Relaxed structures: Tl(0001) on Mo2N(001) (anti-anatase structure)

The metal film is strained to fit the substrate, and the learned potential PET-MAD placed it. DFT then relaxed the substrate's upper half and the film's two nearest planes, with the rest of the film rigid.

The strained film alone (36 Tl atoms), relaxed in r2SCAN+rVV10:
36
Lattice="4.2477 4.2477 0 -8.4955 12.7432 0 0 0 32.6161" pbc="T T F"
Tl -0.387 4.223 18.648
Tl 2.92 5.157 18.599
Tl -2.748 6.578 18.567
Tl 0.564 7.514 18.611
Tl -5.106 8.928 18.621
Tl -1.799 9.88 18.582
Tl -7.448 11.29 18.585
Tl -6.535 14.591 18.594
Tl -4.159 12.241 18.65
Tl 0.117 2.101 21.439
Tl -3.654 10.127 21.444
Tl -0.357 11.061 21.435
Tl -5.088 15.78 21.436
Tl -2.257 4.472 21.452
Tl 1.066 5.417 21.455
Tl -1.315 7.766 21.452
Tl -6.041 12.485 21.456
Tl -2.718 13.441 21.46
Tl -0.467 3.968 24.146
Tl 2.837 4.912 24.146
Tl -2.827 6.328 24.146
Tl 0.477 7.272 24.146
Tl -5.186 8.688 24.146
Tl -1.883 9.632 24.146
Tl -4.242 11.992 24.146
Tl -6.602 14.352 24.146
Tl -3.298 15.296 24.146
Tl 0.005 2.08 26.905
Tl -2.355 4.44 26.905
Tl 0.949 5.384 26.905
Tl -1.411 7.744 26.905
Tl -3.77 10.104 26.905
Tl -0.467 11.048 26.905
Tl -6.13 12.464 26.905
Tl -2.827 13.408 26.905
Tl -5.186 15.768 26.905

The substrate's slab alone (60 Mo and 30 N atoms), relaxed in r2SCAN+rVV10:
90
Lattice="4.2477 4.2477 0 -8.4955 12.7432 0 0 0 32.6161" pbc="T T F"
N -0.001 2.123 5.5
N -0.001 6.371 5.5
N -4.248 10.618 5.5
N -0.001 10.618 5.5
N -4.248 14.866 5.5
Mo 0.012 4.249 5.77
Mo -4.236 8.496 5.77
Mo 0.012 8.496 5.77
Mo -8.483 12.744 5.77
Mo -4.236 12.744 5.77
Mo 2.123 2.125 5.861
Mo -2.124 6.373 5.861
Mo 2.124 6.373 5.861
Mo -6.372 10.621 5.861
Mo -2.124 10.621 5.861
Mo -2.12 4.246 7.546
Mo 2.127 4.246 7.546
Mo -2.121 8.494 7.546
Mo -6.368 12.741 7.546
Mo -2.12 12.741 7.546
Mo -0.007 2.123 7.66
Mo -0.006 6.371 7.66
Mo -4.254 10.619 7.66
Mo -0.006 10.619 7.66
Mo -4.254 14.867 7.66
N -0.001 4.247 7.765
N 4.247 4.247 7.765
N -4.248 8.495 7.765
N -0.001 8.495 7.765
N -4.248 12.742 7.765
Mo 2.124 2.124 9.612
Mo -2.124 6.372 9.612
Mo 2.124 6.372 9.612
Mo -6.372 10.619 9.612
Mo -2.124 10.619 9.612
N -2.124 4.248 9.722
N 2.124 4.248 9.722
N -2.124 8.495 9.722
N -6.372 12.743 9.722
N -2.124 12.743 9.722
Mo 0 0 9.832
Mo 0 4.248 9.832
Mo -4.248 8.495 9.832
Mo 0 8.495 9.832
Mo -4.248 12.743 9.832
Mo 0 2.122 11.483
Mo -0.001 6.373 11.485
Mo -4.249 10.623 11.483
Mo -0.001 10.615 11.484
Mo -4.248 14.864 11.484
N 2.123 2.125 11.722
N -2.125 6.373 11.723
N 2.124 6.373 11.722
N -6.372 10.62 11.722
N -2.125 10.62 11.722
Mo -2.127 4.248 11.786
Mo 2.125 4.249 11.785
Mo -2.122 8.496 11.786
Mo -6.37 12.744 11.783
Mo -2.13 12.743 11.784
N -0.002 2.125 13.588
N -4.247 6.373 13.588
N -0.001 6.372 13.588
N -4.247 10.619 13.588
N -4.249 14.868 13.589
Mo -0.003 4.249 13.725
Mo 4.243 4.249 13.725
Mo -4.244 8.495 13.726
Mo 0 8.496 13.723
Mo -4.247 12.743 13.723
Mo 2.124 2.128 13.86
Mo -2.125 6.372 13.864
Mo 2.125 6.373 13.862
Mo -6.373 10.618 13.858
Mo -2.126 10.616 13.861
Mo -2.125 4.243 15.521
Mo 2.12 4.237 15.521
Mo -2.121 8.504 15.521
Mo -6.374 12.737 15.519
Mo -2.122 12.748 15.521
Mo 0.019 2.13 15.602
Mo 0.008 6.373 15.601
Mo -4.267 10.615 15.602
Mo -0.023 10.616 15.601
Mo -4.24 14.87 15.603
N -0.006 4.253 15.887
N 4.242 4.254 15.883
N -4.241 8.491 15.886
N 0.002 8.494 15.886
N -4.246 12.742 15.88

The strained film alone (36 Tl atoms), relaxed in r2SCAN+rVV10:
36
Lattice="4.2477 4.2477 0 -8.4955 12.7432 0 0 0 32.6161" pbc="T T F"
Tl -0.779 3.621 17.936
Tl 2.524 4.564 17.936
Tl -3.139 5.98 17.936
Tl 0.165 6.924 17.936
Tl -5.499 8.34 17.936
Tl -2.195 9.284 17.936
Tl -4.555 11.644 17.936
Tl -6.915 14.004 17.936
Tl -3.611 14.948 17.936
Tl -0.176 1.753 20.803
Tl -2.536 4.113 20.803
Tl 0.768 5.057 20.803
Tl -1.592 7.417 20.803
Tl -3.952 9.777 20.803
Tl -0.648 10.72 20.803
Tl -6.312 12.136 20.803
Tl -3.008 13.08 20.803
Tl -5.368 15.44 20.803
Tl -0.726 3.649 23.535
Tl 2.578 4.593 23.535
Tl -3.086 6.009 23.535
Tl 0.218 6.953 23.535
Tl -5.446 8.369 23.535
Tl -2.142 9.313 23.535
Tl -4.502 11.673 23.535
Tl -6.862 14.033 23.535
Tl -3.558 14.977 23.535
Tl -0.254 1.762 26.293
Tl -2.614 4.121 26.293
Tl 0.69 5.065 26.293
Tl -1.67 7.425 26.293
Tl -4.03 9.785 26.293
Tl -0.726 10.729 26.293
Tl -6.39 12.145 26.293
Tl -3.086 13.089 26.293
Tl -5.446 15.449 26.293
